Relaxed structures: Y2SiMoO8

One point defect at a time was put into Y2SiMoO8: Y vacancy (site 2 of 2); F interstitial. The perfect cell has 24 atoms. Its lattice was held, and the atoms relaxed.

A neutral Y vacancy (site 2 of 2) in Y2SiMoO8 (C2), 24-atom cell, spin-polarized, relaxed in r2SCAN (VASP):
23
Lattice="-2.5163 -2.5163 -5.4995 2.5163 2.5163 -5.4995 5.0326 -5.0326 0" pbc="T T T"
O 0.706 -1.58 -9.316
O 4.366 -3.774 -9.116
Y 2.516 -5.033 -8.215
Si 0 -2.516 -8.158
O 1.126 -3.325 -7.294
O 6.195 -3.086 -7.281
O 3.87 -1.946 -7.281
O -1.126 -1.708 -7.294
O 1.291 -0.646 -6.469
O 3.666 -4.153 -6.395
Mo 5.049 -4.976 -5.505
Y -2.371 -2.564 -5.45
Y 2.371 -2.469 -5.45
Mo 5.016 -0.057 -5.505
O 0.724 -3.802 -4.579
O 5.77 -3.607 -4.604
O 4.295 -1.425 -4.604
O -0.724 -1.231 -4.579
O 1.81 -0.936 -3.817
O 3.183 -3.775 -3.616
Si 2.516 -5.033 -2.847
O 1.225 -1.87 -0.97
O 3.882 -3.396 -0.896

A neutral Y vacancy (site 2 of 2) in Y2SiMoO8 (C2), 24-atom cell, spin-polarized, relaxed in PBEsol (Quantum ESPRESSO) (doubtful: it relaxed to a cell whose proportions differ from the given one's by over 8%):
23
Lattice="-2.5052 -2.5052 -5.4503 2.5052 2.5052 -5.4503 5.0103 -5.0103 0" pbc="T T T"
O 0.718 -1.557 -9.286
O 4.284 -3.717 -9.046
Y 2.505 -5.01 -8.157
Si 0 -2.505 -8.134
O 1.153 -3.291 -7.276
O -1.153 -1.72 -7.276
O 6.07 -3.138 -7.12
O 3.951 -1.872 -7.12
O 1.279 -0.734 -6.426
O 3.644 -4.246 -6.313
Y -2.414 -2.509 -5.436
Y 2.414 -2.501 -5.436
Mo 0.046 0.017 -5.44
Mo 4.964 -0.017 -5.44
O 5.769 -3.599 -4.553
O 4.251 -1.411 -4.553
O 0.731 -3.754 -4.515
O -0.731 -1.256 -4.515
O 1.787 -0.948 -3.836
O 3.232 -3.798 -3.596
Si 2.505 -5.01 -2.773
O 1.226 -1.771 -0.976
O 3.871 -3.27 -0.863

A neutral F interstitial in Y2SiMoO8 (C2), 24-atom cell, spin-polarized, relaxed in r2SCAN (VASP):
25
Lattice="-2.5163 -2.5163 -5.4995 2.5163 2.5163 -5.4995 5.0326 -5.0326 0" pbc="T T T"
Mo 2.516 -2.516 -10.916
O 4.241 -3.495 -9.325
O 0.792 -1.537 -9.325
Y 2.54 -4.973 -8.221
Y 2.493 -0.06 -8.221
F 0 0 -7.649
O 6.268 -3.144 -7.453
O -1.235 -1.889 -7.453
O 1.205 -3.231 -7.351
O 3.827 -1.802 -7.351
O 3.448 -4.375 -6.188
O 1.585 -0.657 -6.188
Mo 0 0 -5.599
Y 2.516 -2.516 -5.455
O 5.718 -3.67 -4.677
O -0.685 -1.363 -4.677
O 0.75 -3.638 -4.587
O 4.283 -1.394 -4.587
O 3.29 -3.731 -3.559
O 1.743 -1.302 -3.559
Si 2.484 -4.936 -2.81
Si 2.549 -0.097 -2.81
O 3.785 -3.266 -0.909
O 1.248 -1.767 -0.909
Y 0 0 -0.01

A neutral F interstitial in Y2SiMoO8 (C2), 24-atom cell, spin-polarized, relaxed in PBEsol (Quantum ESPRESSO) (doubtful: it relaxed to a cell whose proportions differ from the given one's by over 8%):
25
Lattice="-2.5052 -2.5052 -5.4503 2.5052 2.5052 -5.4503 5.0103 -5.0103 0" pbc="T T T"
Mo 2.505 -2.505 -10.807
O 4.203 -3.474 -9.252
O 0.807 -1.536 -9.252
Y 2.535 -4.961 -8.148
Y 2.475 -0.05 -8.148
F 0 0 -7.608
O 6.246 -3.13 -7.366
O -1.236 -1.881 -7.366
O 1.209 -3.227 -7.275
O 3.801 -1.783 -7.275
O 3.432 -4.345 -6.146
O 1.578 -0.666 -6.146
Mo 0 0 -5.563
Y 2.505 -2.505 -5.406
O 5.703 -3.665 -4.625
O -0.693 -1.345 -4.625
O 0.749 -3.612 -4.538
O 4.261 -1.399 -4.538
O 3.275 -3.701 -3.531
O 1.736 -1.309 -3.531
Si 2.476 -4.915 -2.776
Si 2.535 -0.096 -2.776
O 3.773 -3.25 -0.906
O 1.238 -1.76 -0.906
Y 0 0 -0.026
